Relaxed structures from a DFT study of a free-standing (101) film of 4 cation layers cut from anatase (I41/amd) TiO2; at +2% biaxial strain, bare

They can include metastable forms, forms that only their symmetry keeps from distorting, and reference structures, such as a clean host or a free molecule. Many lattices were held, and may come from another functional. Learned potentials proposed many of the starting structures, and made any amorphous part.

A bulk crystal (TiO2), relaxed in r2SCAN+rVV10 with the lattice of the film's plane held:
{"group": "C2/m", "cell": {"a": 10.279, "b": 3.85, "c": 3.727, "beta": 109.8}, "sites": [["O", "4i", 0.0816, 0, 0.8276], ["O", "4i", 0.1692, 0.5, 0.4119], ["Ti", "4i", 0.1284, 0, 0.3718]]}

A film (16 O and 8 Ti atoms), relaxed in r2SCAN+rVV10:
24
Lattice="3.8502 0 0 1.9251 5.2276 0 0 0 26.6" pbc="T T F"
O 3.839 3.218 6.994
O 3.839 0.092 7.716
Ti 3.839 4.808 7.889
O 1.914 1.582 8.304
Ti 3.84 1.966 8.355
O 3.839 3.823 9.362
O 3.838 1.573 10.382
Ti 3.838 3.361 11.29
O 1.913 3.756 11.361
O 1.913 0.038 11.816
Ti 3.839 0.428 11.877
O 3.838 2.229 12.76
O 3.838 0.037 13.84
Ti 3.837 1.838 14.723
O 1.912 2.228 14.784
O 3.837 3.737 15.239
Ti 1.913 4.132 15.31
O 3.837 0.693 16.218
O 1.912 3.67 17.238
Ti 3.838 0.3 18.245
O 1.912 0.683 18.296
Ti 1.912 2.685 18.71
O 3.837 2.174 18.883
O 1.912 4.275 19.606
